Relaxed structures from a DFT study of Zr on Ga's site at the intrinsic stacking fault on (111) in GaP (F-43m)

They can include metastable forms, forms that only their symmetry keeps from distorting, and reference structures, such as a clean host or a free molecule. Many lattices were held, and may come from another functional. Learned potentials proposed many of the starting structures, and made any amorphous part.

A periodic cell with the fault and a point defect at one site (95 Ga, 96 P and 1 Zr atoms, charge +1), relaxed in r2SCAN:
192
Lattice="11.5961 -6.695 0 0 13.3901 0 0 0 25.2799" pbc="T T T"
P 5.797 -3.348 2.346
P 9.664 -3.348 2.349
P 0 0 2.349
P 3.865 0 2.348
P 7.73 0 2.345
P 1.932 3.347 2.349
P 5.796 3.346 2.349
P 9.664 3.348 2.345
P 0 6.694 2.346
P 3.865 6.694 2.346
P 7.731 6.695 2.345
P 1.932 10.044 2.348
Ga 7.73 -4.463 3.128
Ga 1.933 -1.115 3.133
Ga 5.798 -1.116 3.129
Ga 9.662 -1.115 3.128
Ga 0.001 2.231 3.133
Ga 3.863 2.23 3.132
Ga 7.732 2.232 3.127
Ga 1.933 5.579 3.129
Ga 5.799 5.58 3.127
Ga 9.663 5.579 3.129
Ga 0 8.926 3.128
Ga 3.865 8.925 3.127
P 7.728 -4.461 5.496
P 1.932 -1.115 5.504
P 5.797 -1.116 5.499
P 9.66 -1.114 5.496
P 0.001 2.231 5.504
P 3.864 2.231 5.504
P 7.734 2.234 5.496
P 1.933 5.579 5.499
P 5.802 5.581 5.496
P 9.664 5.579 5.499
P 0.001 8.922 5.496
P 3.865 8.923 5.496
Ga 9.658 -5.577 6.274
Ga 7.73 -2.231 6.282
Ga 11.592 -2.228 6.273
Ga 1.933 1.116 6.291
Ga 5.804 1.118 6.273
Ga 9.663 1.116 6.28
Ga 3.87 4.467 6.273
Ga 7.732 4.464 6.282
Ga 1.933 7.81 6.282
Ga 5.798 7.811 6.28
Ga -0.001 11.152 6.274
Ga 3.866 11.153 6.273
P 9.649 -5.571 8.645
P 11.582 -2.222 8.644
P 5.813 1.124 8.644
P 9.664 1.116 8.65
P 3.88 4.473 8.644
P 5.799 7.811 8.65
P 0 11.141 8.644
P 3.866 11.141 8.644
P 7.729 -2.23 8.652
P 1.933 1.116 8.679
P 7.734 4.465 8.653
P 1.933 7.808 8.653
Ga 9.659 -3.344 9.445
Ga 3.897 -0.018 9.395
Ga 7.738 -0.001 9.444
Ga 11.594 0.007 9.444
Ga 9.66 3.343 9.444
Ga 1.933 3.384 9.396
Ga 5.804 3.351 9.445
Ga 3.869 6.701 9.444
Ga 7.725 6.694 9.444
Ga 11.566 6.677 9.397
Ga 1.933 10.036 9.446
Ga 5.803 10.037 9.444
P 9.658 -3.343 11.828
P 4.002 -0.078 11.786
P 7.756 -0.007 11.825
P 11.59 0.026 11.825
P 9.646 3.33 11.825
P 5.805 3.352 11.828
P 1.933 3.505 11.786
P 11.458 6.616 11.787
P 3.871 6.72 11.825
P 7.706 6.688 11.825
P 1.934 10.035 11.828
P 5.817 10.024 11.825
Ga 7.727 -2.229 12.639
Ga 11.549 -2.18 12.648
Zr 1.932 1.116 12.564
Ga 5.867 1.133 12.648
Ga 9.663 1.116 12.642
Ga 11.577 4.396 12.648
Ga 3.914 4.514 12.649
Ga 7.735 4.466 12.638
Ga 1.933 7.807 12.638
Ga 5.798 7.811 12.643
Ga 9.594 7.828 12.649
Ga 3.886 11.091 12.648
P 7.73 -2.231 15.011
P 11.589 -2.222 15.016
P 5.81 1.118 15.016
P 9.663 1.116 15.014
P 3.873 4.472 15.016
P 7.732 4.464 15.011
P 11.593 4.453 15.016
P 1.933 7.809 15.011
P 5.798 7.81 15.014
P 9.653 7.813 15.016
P 3.87 11.147 15.016
P 1.933 1.116 15.081
Ga 5.807 -3.353 15.815
Ga 9.658 -3.343 15.814
Ga 3.905 -0.023 15.827
Ga 7.739 -0.003 15.815
Ga 9.656 3.342 15.814
Ga 1.933 3.392 15.827
Ga 5.805 3.351 15.814
Ga 0 6.705 15.815
Ga 3.867 6.704 15.815
Ga 7.723 6.691 15.815
Ga 11.558 6.673 15.828
Ga 1.933 10.035 15.814
P 5.8 -3.349 18.173
P 9.662 -3.347 18.172
P 3.871 -0.003 18.181
P 7.733 -0.001 18.173
P 5.799 3.348 18.172
P 9.662 3.346 18.173
P 1.933 3.353 18.181
P 0 6.696 18.173
P 3.866 6.697 18.173
P 7.729 6.694 18.173
P 11.591 6.692 18.182
P 1.933 10.041 18.172
Ga 7.731 -4.465 18.964
Ga 11.592 -4.461 18.962
Ga 5.806 -1.12 18.968
Ga 9.664 -1.115 18.964
Ga 3.869 2.234 18.962
Ga 7.731 2.23 18.964
Ga 1.933 5.587 18.968
Ga 5.797 5.58 18.964
Ga 9.656 5.575 18.968
Ga -0.001 8.927 18.963
Ga 3.867 8.927 18.963
Ga 1.933 12.27 18.962
P 7.731 -4.464 21.325
P 1.932 -1.116 21.323
P 5.799 -1.117 21.328
P 9.664 -1.116 21.325
P 0 2.231 21.323
P 3.865 2.231 21.324
P 7.73 2.231 21.324
P 1.933 5.58 21.328
P 5.797 5.579 21.325
P 9.662 5.578 21.328
P 0 8.927 21.324
P 3.865 8.927 21.325
Ga 9.663 -5.579 22.112
Ga 3.865 -2.232 22.112
Ga 7.733 -2.233 22.113
Ga 1.933 1.116 22.111
Ga 5.798 1.116 22.112
Ga 9.663 1.116 22.111
Ga 0 4.463 22.112
Ga 3.865 4.463 22.112
Ga 7.729 4.462 22.113
Ga 1.933 7.813 22.113
Ga 5.798 7.81 22.111
Ga 0 11.158 22.112
P 9.664 -5.579 24.476
P 3.865 -2.232 24.476
P 7.731 -2.233 24.476
P 1.932 1.116 24.476
P 5.797 1.115 24.476
P 9.663 1.115 24.475
P 0 4.463 24.476
P 3.865 4.463 24.476
P 7.729 4.462 24.477
P 1.932 7.812 24.476
P 5.798 7.811 24.475
P 0 11.158 24.476
Ga 5.798 -3.348 25.26
Ga 9.664 -3.348 25.262
Ga 0 0 25.261
Ga 3.865 0 25.261
Ga 7.731 0 25.259
Ga 1.932 3.347 25.261
Ga 5.797 3.346 25.262
Ga 9.663 3.347 25.259
Ga 0 6.695 25.26
Ga 3.865 6.695 25.259
Ga 7.731 6.695 25.259
Ga 1.932 10.044 25.262

A periodic cell with the fault and a point defect at one site (95 Ga, 96 P and 1 Zr atoms, charge +1), relaxed in r2SCAN:
192
Lattice="11.5961 -6.695 0 0 13.3901 0 0 0 25.2799" pbc="T T T"
P 5.793 -3.345 2.338
P 9.663 -3.346 2.34
P 0 0 2.343
P 3.867 0 2.34
P 7.731 0 2.345
P 1.934 3.349 2.34
P 9.663 3.346 2.34
P 5.804 3.35 2.338
P 0 6.689 2.338
P 3.866 6.695 2.345
P 7.73 6.695 2.34
P 1.934 10.041 2.34
Ga 7.725 -4.46 3.11
Ga 1.935 -1.117 3.118
Ga 5.798 -1.115 3.126
Ga 9.663 -1.116 3.126
Ga 0 2.234 3.118
Ga 3.871 2.235 3.11
Ga 7.732 2.231 3.126
Ga 1.934 5.579 3.126
Ga 5.799 5.58 3.126
Ga 9.662 5.578 3.118
Ga 0 8.92 3.11
Ga 3.865 8.926 3.126
P 7.714 -4.454 5.48
P 1.939 -1.12 5.492
P 5.798 -1.116 5.498
P 9.664 -1.116 5.498
P 0 2.239 5.492
P 3.883 2.241 5.479
P 7.731 2.231 5.498
P 1.933 5.579 5.498
P 5.798 5.579 5.498
P 9.657 5.575 5.492
P 0 8.907 5.48
P 3.865 8.927 5.498
Ga 9.647 -5.57 6.225
Ga 1.95 1.125 6.225
Ga 0 11.139 6.226
Ga 3.872 -2.235 6.286
Ga 7.732 -2.227 6.282
Ga 5.802 1.113 6.283
Ga 9.66 1.114 6.283
Ga 0 4.47 6.286
Ga 3.865 4.468 6.283
Ga 7.725 4.46 6.285
Ga 1.937 7.809 6.283
Ga 5.795 7.808 6.283
P 9.551 -5.514 8.612
P 2.047 1.181 8.612
P 0 11.028 8.612
P 3.872 -2.236 8.657
P 7.715 -2.218 8.653
P 5.818 1.123 8.653
P 9.66 1.095 8.653
P 0 4.471 8.657
P 3.881 4.477 8.653
P 7.724 4.459 8.657
P 1.937 7.79 8.653
P 5.778 7.818 8.653
Ga 5.802 -3.349 9.466
Ga 9.646 -3.288 9.471
Zr 0 0 9.465
Ga 3.926 -0.015 9.471
Ga 7.731 0 9.465
Ga 5.795 3.346 9.466
Ga 9.621 3.303 9.471
Ga 1.95 3.406 9.471
Ga 0 6.699 9.466
Ga 3.866 6.695 9.465
Ga 7.671 6.68 9.471
Ga 1.976 9.998 9.471
P 5.8 -3.348 11.839
P 9.661 -3.338 11.842
P 3.876 -0.002 11.842
P 7.731 0 11.837
P 5.797 3.346 11.839
P 9.657 3.34 11.842
P 1.936 3.357 11.842
P 0 6.697 11.839
P 3.866 6.695 11.838
P 7.721 6.693 11.842
P 1.94 10.035 11.842
P 0 -0.001 11.965
Ga 3.871 -2.235 12.647
Ga 7.725 -2.226 12.645
Ga 5.807 1.118 12.645
Ga 9.662 1.107 12.645
Ga 0 4.469 12.647
Ga 3.872 4.469 12.645
Ga 7.725 4.46 12.646
Ga 1.935 7.802 12.645
Ga 5.79 7.813 12.645
Ga 9.615 -5.551 12.673
Ga 1.982 1.144 12.673
Ga 0 11.101 12.673
P 9.655 -5.574 15.034
P 3.866 -2.232 15.016
P 7.729 -2.23 15.016
P 1.943 1.121 15.034
P 5.801 1.116 15.016
P 9.663 1.113 15.016
P 0.001 4.463 15.016
P 3.868 4.465 15.016
P 7.731 4.463 15.016
P 1.934 7.808 15.016
P 5.796 7.811 15.015
P 0.001 11.147 15.034
Ga 5.799 -3.348 15.809
Ga 9.662 -3.338 15.815
Ga 0.001 0 15.804
Ga 3.875 -0.003 15.815
Ga 7.732 0 15.809
Ga 5.798 3.347 15.809
Ga 9.657 3.341 15.816
Ga 1.936 3.357 15.816
Ga 0.001 6.695 15.809
Ga 3.866 6.695 15.809
Ga 7.722 6.692 15.815
Ga 1.941 10.036 15.815
P 5.798 -3.348 18.169
P 9.663 -3.346 18.173
P 0 0 18.165
P 3.868 -0.001 18.173
P 7.731 0 18.169
P 1.934 3.349 18.173
P 5.799 3.347 18.169
P 9.662 3.346 18.173
P 0 6.694 18.169
P 3.866 6.695 18.169
P 7.729 6.694 18.173
P 1.935 10.041 18.173
Ga 7.73 -4.463 18.957
Ga 1.933 -1.116 18.955
Ga 5.8 -1.117 18.959
Ga 9.664 -1.114 18.959
Ga 0 2.232 18.955
Ga 3.867 2.232 18.957
Ga 7.73 2.23 18.959
Ga 1.934 5.581 18.959
Ga 5.797 5.578 18.959
Ga 9.664 5.579 18.955
Ga 0 8.925 18.957
Ga 3.867 8.925 18.959
P 7.731 -4.463 21.32
P 1.932 -1.116 21.319
P 5.799 -1.116 21.321
P 9.664 -1.115 21.321
P 0 2.231 21.319
P 3.866 2.232 21.321
P 7.731 2.231 21.321
P 1.933 5.58 21.321
P 5.798 5.579 21.321
P 9.665 5.579 21.318
P 0 8.926 21.321
P 3.866 8.926 21.321
Ga 9.664 -5.579 22.104
Ga 3.865 -2.231 22.103
Ga 7.732 -2.232 22.106
Ga 1.933 1.116 22.104
Ga 5.799 1.115 22.106
Ga 9.663 1.116 22.106
Ga 0 4.462 22.103
Ga 3.865 4.463 22.106
Ga 7.732 4.464 22.103
Ga 1.934 7.811 22.106
Ga 5.799 7.81 22.106
Ga 0 11.158 22.104
P 9.664 -5.579 24.47
P 3.864 -2.231 24.468
P 7.731 -2.231 24.471
P 1.933 1.116 24.47
P 5.799 1.116 24.471
P 9.663 1.115 24.471
P 0 4.462 24.468
P 3.866 4.464 24.471
P 7.732 4.464 24.468
P 1.933 7.81 24.471
P 5.798 7.811 24.471
P 0 11.158 24.47
Ga 5.796 -3.347 25.25
Ga 5.801 3.349 25.25
Ga 0 6.693 25.25
Ga 9.664 -3.347 25.252
Ga 0.001 0 25.252
Ga 3.866 0 25.252
Ga 7.731 0 25.255
Ga 1.933 3.348 25.251
Ga 9.664 3.347 25.252
Ga 3.866 6.695 25.255
Ga 7.731 6.695 25.252
Ga 1.933 10.042 25.252

A periodic cell with the fault and a point defect at one site (95 Ga, 96 P and 1 Zr atoms, charge +1), relaxed in r2SCAN:
192
Lattice="11.5961 -6.695 0 0 13.3901 0 0 0 25.2799" pbc="T T T"
P 5.8 -3.348 2.353
P 9.664 -3.348 2.352
P 0 0 2.35
P 3.865 0 2.352
P 7.731 0 2.351
P 1.933 3.347 2.352
P 5.797 3.347 2.353
P 9.664 3.348 2.352
P 0 6.696 2.353
P 3.866 6.695 2.351
P 7.732 6.695 2.352
P 1.932 10.043 2.352
Ga 7.733 -4.464 3.138
Ga 1.933 -1.116 3.137
Ga 5.798 -1.115 3.136
Ga 9.663 -1.116 3.135
Ga 0 2.231 3.137
Ga 3.865 2.231 3.138
Ga 7.731 2.231 3.136
Ga 1.934 5.579 3.136
Ga 5.798 5.58 3.135
Ga 9.664 5.579 3.137
Ga 0 8.928 3.139
Ga 3.865 8.927 3.135
P 7.732 -4.464 5.505
P 1.932 -1.116 5.505
P 5.798 -1.115 5.502
P 9.663 -1.116 5.502
P 0 2.231 5.504
P 3.864 2.231 5.506
P 7.731 2.231 5.502
P 1.933 5.579 5.502
P 5.798 5.58 5.502
P 9.664 5.579 5.505
P 0 8.928 5.506
P 3.865 8.926 5.502
Ga 9.665 -5.58 6.289
Ga 3.866 -2.232 6.283
Ga 7.73 -2.231 6.285
Ga 1.932 1.115 6.289
Ga 5.799 1.116 6.285
Ga 9.663 1.115 6.285
Ga 0 4.464 6.283
Ga 3.866 4.464 6.285
Ga 7.73 4.463 6.283
Ga 1.933 7.81 6.285
Ga 5.798 7.811 6.285
Ga 0 11.159 6.289
P 9.664 -5.58 8.661
P 3.868 -2.234 8.651
P 7.729 -2.23 8.653
P 1.932 1.115 8.661
P 5.8 1.116 8.652
P 9.663 1.113 8.653
P 0 4.466 8.651
P 3.867 4.465 8.652
P 7.728 4.461 8.65
P 1.933 7.808 8.653
P 5.796 7.811 8.652
P 0 11.158 8.661
Ga 5.8 -3.349 9.443
Ga 9.663 -3.342 9.434
Ga 0 0 9.45
Ga 3.871 -0.003 9.434
Ga 7.731 0 9.442
Ga 5.797 3.347 9.443
Ga 9.658 3.344 9.434
Ga 1.933 3.353 9.434
Ga 0 6.696 9.443
Ga 3.865 6.695 9.442
Ga 7.726 6.692 9.434
Ga 1.938 10.039 9.434
P 5.801 -3.349 11.826
P 9.663 -3.33 11.817
P 3.881 -0.009 11.817
P 7.731 0.001 11.823
P 5.795 3.346 11.826
P 9.649 3.339 11.817
P 1.933 3.365 11.817
P 0 6.698 11.826
P 3.866 6.695 11.823
P 7.716 6.686 11.816
P 1.948 10.033 11.817
P 0 0 11.851
Ga 9.632 -5.562 12.569
Ga 3.871 -2.235 12.62
Ga 7.727 -2.226 12.62
Ga 1.963 1.133 12.569
Ga 5.804 1.117 12.62
Ga 9.661 1.11 12.62
Ga 0 4.47 12.62
Ga 3.869 4.468 12.62
Ga 7.725 4.46 12.62
Ga 1.935 7.805 12.62
Ga 5.792 7.812 12.62
Ga 0 11.123 12.569
P 9.522 -5.498 14.958
P 3.874 -2.236 15
P 7.714 -2.213 15
P 5.823 1.122 15
P 9.658 1.091 15
P 2.075 1.198 14.958
P 0 4.472 15
P 3.884 4.482 15
P 7.724 4.459 15
P 1.941 7.786 15
P 5.775 7.818 15
P 0.001 10.994 14.958
Zr 0 0 15.708
Ga 5.804 -3.35 15.807
Ga 9.646 -3.278 15.817
Ga 3.936 -0.019 15.817
Ga 7.731 0 15.812
Ga 5.794 3.345 15.808
Ga 9.613 3.297 15.817
Ga 1.952 3.417 15.817
Ga 0.001 6.7 15.808
Ga 3.867 6.695 15.812
Ga 7.662 6.676 15.817
Ga 1.985 9.992 15.817
P 5.799 -3.347 18.169
P 9.658 -3.34 18.173
P 0.001 -0.001 18.235
P 3.876 0.001 18.174
P 7.732 0 18.173
P 5.799 3.348 18.169
P 9.661 3.338 18.173
P 1.94 3.356 18.174
P 0.001 6.694 18.169
P 3.866 6.695 18.173
P 7.722 6.696 18.174
P 1.937 10.033 18.174
Ga 7.726 -4.461 18.966
Ga 1.969 -1.137 18.983
Ga 5.807 -1.119 18.97
Ga 9.664 -1.108 18.97
Ga 3.872 2.235 18.966
Ga 7.725 2.227 18.97
Ga 0.001 2.272 18.982
Ga 1.935 5.588 18.97
Ga 5.792 5.576 18.97
Ga 9.63 5.559 18.982
Ga 0.001 8.92 18.966
Ga 3.873 8.922 18.97
P 7.731 -4.463 21.326
P 1.939 -1.119 21.337
P 5.801 -1.117 21.33
P 9.664 -1.114 21.329
P 0.001 2.237 21.336
P 3.868 2.232 21.326
P 7.73 2.23 21.329
P 1.934 5.582 21.33
P 5.797 5.578 21.329
P 9.659 5.576 21.336
P 0.001 8.925 21.326
P 3.868 8.925 21.33
Ga 9.661 -5.578 22.116
Ga 3.874 -2.236 22.124
Ga 7.734 -2.232 22.119
Ga 1.938 1.118 22.116
Ga 5.798 1.114 22.119
Ga 9.663 1.117 22.119
Ga 0.001 4.471 22.123
Ga 3.865 4.463 22.119
Ga 7.724 4.459 22.123
Ga 1.935 7.812 22.12
Ga 5.8 7.809 22.119
Ga 0.001 11.154 22.117
P 9.664 -5.58 24.478
P 3.867 -2.233 24.484
P 7.732 -2.232 24.48
P 1.933 1.116 24.478
P 5.798 1.115 24.48
P 9.664 1.116 24.48
P 0.001 4.465 24.483
P 3.866 4.463 24.48
P 7.73 4.462 24.483
P 1.933 7.811 24.481
P 5.799 7.81 24.48
P 0 11.158 24.478
Ga 5.801 -3.349 25.27
Ga 9.664 -3.348 25.267
Ga 0.001 0 25.266
Ga 3.866 0 25.267
Ga 7.731 0 25.267
Ga 1.934 3.347 25.268
Ga 5.797 3.346 25.27
Ga 9.664 3.347 25.268
Ga 0.001 6.697 25.27
Ga 3.866 6.695 25.267
Ga 7.732 6.695 25.267
Ga 1.933 10.042 25.268

A periodic cell with the fault and a point defect at one site (95 Ga, 96 P and 1 Zr atoms, charge +1), relaxed in r2SCAN:
192
Lattice="11.5961 -6.695 0 0 13.3901 0 0 0 25.2799" pbc="T T T"
P 5.798 -3.348 2.342
P 9.646 -3.337 2.323
P 3.872 -0.004 2.335
P 7.731 0 2.342
P 9.664 3.347 2.342
P 1.933 3.356 2.335
P 5.816 3.357 2.324
P 0 6.695 2.341
P 3.866 6.695 2.342
P 7.731 6.695 2.342
P 11.589 6.691 2.335
P 1.933 10.023 2.323
Ga 11.579 -4.453 3.067
Ga 5.805 -1.119 3.129
Ga 9.665 -1.111 3.127
Ga 3.883 2.242 3.068
Ga 7.735 2.229 3.128
Ga 11.592 2.231 3.128
Ga 1.933 5.587 3.128
Ga 5.798 5.583 3.128
Ga 9.657 5.575 3.128
Ga 3.87 8.925 3.127
Ga 7.728 8.924 3.128
Ga 1.933 12.255 3.067
P 11.48 -4.395 5.454
P 5.807 -1.12 5.501
P 9.649 -1.102 5.499
P 7.75 2.238 5.499
P 11.592 2.212 5.499
P 3.981 2.299 5.455
P 1.933 5.589 5.501
P 5.813 5.593 5.499
P 9.655 5.575 5.501
P 3.871 8.908 5.499
P 7.712 8.933 5.499
P 1.932 12.141 5.454
Ga 7.736 -2.233 6.306
Ga 11.582 -2.17 6.311
Zr 1.932 1.116 6.293
Ga 5.857 1.098 6.312
Ga 9.663 1.116 6.305
Ga 11.551 4.421 6.311
Ga 3.88 4.524 6.312
Ga 7.727 4.461 6.306
Ga 1.934 7.817 6.305
Ga 5.799 7.811 6.305
Ga 9.605 7.794 6.311
Ga 3.911 11.116 6.311
P 7.731 -2.231 8.668
P 11.591 -2.224 8.671
P 5.807 1.118 8.672
P 9.664 1.116 8.667
P 3.872 4.471 8.671
P 7.731 4.464 8.667
P 11.594 4.456 8.671
P 1.934 7.812 8.667
P 5.799 7.812 8.667
P 9.655 7.814 8.671
P 3.869 11.151 8.671
P 1.934 1.117 8.8
Ga 5.805 -3.352 9.472
Ga 9.659 -3.344 9.472
Ga 3.912 -0.025 9.504
Ga 7.739 -0.002 9.472
Ga 9.657 3.343 9.472
Ga 1.934 3.402 9.504
Ga 5.804 3.351 9.473
Ga 0 6.704 9.472
Ga 3.868 6.704 9.472
Ga 7.724 6.693 9.471
Ga 11.551 6.67 9.503
Ga 1.933 10.038 9.472
P 5.8 -3.348 11.842
P 9.664 -3.347 11.842
P 7.733 -0.001 11.842
P 5.797 3.348 11.843
P 9.661 3.346 11.842
P 0 6.698 11.842
P 3.865 6.699 11.842
P 7.728 6.694 11.842
P 1.932 10.044 11.842
P 3.874 -0.005 11.863
P 1.932 3.359 11.863
P 11.587 6.69 11.863
Ga 7.731 -2.232 12.641
Ga 11.588 -2.225 12.648
Ga 1.932 1.116 12.638
Ga 5.808 1.119 12.648
Ga 9.663 1.116 12.641
Ga 3.872 4.471 12.648
Ga 7.73 4.464 12.641
Ga 11.593 4.454 12.647
Ga 1.932 7.812 12.641
Ga 5.798 7.811 12.641
Ga 9.653 7.814 12.647
Ga 3.867 11.149 12.648
P 9.661 -5.577 15.016
P 3.866 -2.233 15.017
P 7.73 -2.23 15.012
P 11.594 -2.23 15.017
P 1.933 1.117 15.01
P 5.8 1.118 15.017
P 9.663 1.117 15.012
P 3.867 4.465 15.016
P 7.731 4.465 15.012
P 1.933 7.811 15.012
P 5.798 7.812 15.012
P 0 11.157 15.016
Ga 5.8 -3.348 15.803
Ga 9.662 -3.345 15.805
Ga 0 0.001 15.801
Ga 3.866 0.001 15.801
Ga 7.732 0.001 15.804
Ga 1.933 3.349 15.801
Ga 5.8 3.35 15.805
Ga 9.662 3.347 15.803
Ga 0 6.698 15.803
Ga 3.866 6.698 15.803
Ga 7.729 6.695 15.803
Ga 1.933 10.041 15.805
P 5.798 -3.348 18.165
P 9.662 -3.347 18.166
P 0 0.001 18.163
P 3.865 0.001 18.163
P 7.731 0.001 18.165
P 1.933 3.347 18.163
P 5.799 3.348 18.166
P 9.663 3.347 18.165
P -0.001 6.696 18.165
P 3.866 6.696 18.165
P 7.73 6.695 18.165
P 1.933 10.042 18.166
Ga 1.933 -1.116 18.948
Ga 5.798 -1.115 18.947
Ga 9.663 -1.115 18.95
Ga 0 2.232 18.948
Ga 3.865 2.232 18.948
Ga 7.731 2.232 18.95
Ga 1.933 5.579 18.946
Ga 5.798 5.58 18.95
Ga 9.664 5.58 18.946
Ga -0.001 8.927 18.95
Ga 3.866 8.927 18.95
Ga 7.73 -4.463 18.95
P 7.73 -4.463 21.316
P 1.933 -1.115 21.314
P 5.797 -1.115 21.312
P 9.663 -1.115 21.316
P 0 2.232 21.314
P 3.865 2.232 21.314
P 7.732 2.232 21.315
P 1.933 5.578 21.312
P 5.798 5.58 21.315
P 9.665 5.58 21.312
P 0 8.926 21.315
P 3.866 8.926 21.315
Ga 9.663 -5.579 22.095
Ga 3.865 -2.232 22.095
Ga 7.729 -2.23 22.094
Ga 1.933 1.116 22.097
Ga 5.799 1.116 22.095
Ga 9.663 1.116 22.1
Ga 0 4.463 22.095
Ga 3.865 4.464 22.095
Ga 7.733 4.465 22.094
Ga 1.933 7.809 22.094
Ga 5.798 7.811 22.1
Ga 0 11.158 22.095
P 9.662 -5.579 24.464
P 3.866 -2.233 24.464
P 7.725 -2.228 24.462
P 11.595 -2.231 24.464
P 1.933 1.116 24.467
P 5.8 1.116 24.464
P 9.663 1.116 24.469
P 3.866 4.464 24.464
P 7.736 4.466 24.462
P 1.933 7.805 24.462
P 5.798 7.811 24.469
P -0.001 11.157 24.464
Ga 5.797 -3.348 25.249
Ga 9.657 -3.344 25.234
Ga 3.868 -0.001 25.241
Ga 7.731 0.001 25.25
Ga 9.664 3.347 25.25
Ga 1.933 3.35 25.241
Ga 5.804 3.351 25.234
Ga 0 6.695 25.249
Ga 3.866 6.695 25.25
Ga 7.731 6.696 25.25
Ga 11.594 6.694 25.241
Ga 1.933 10.036 25.234
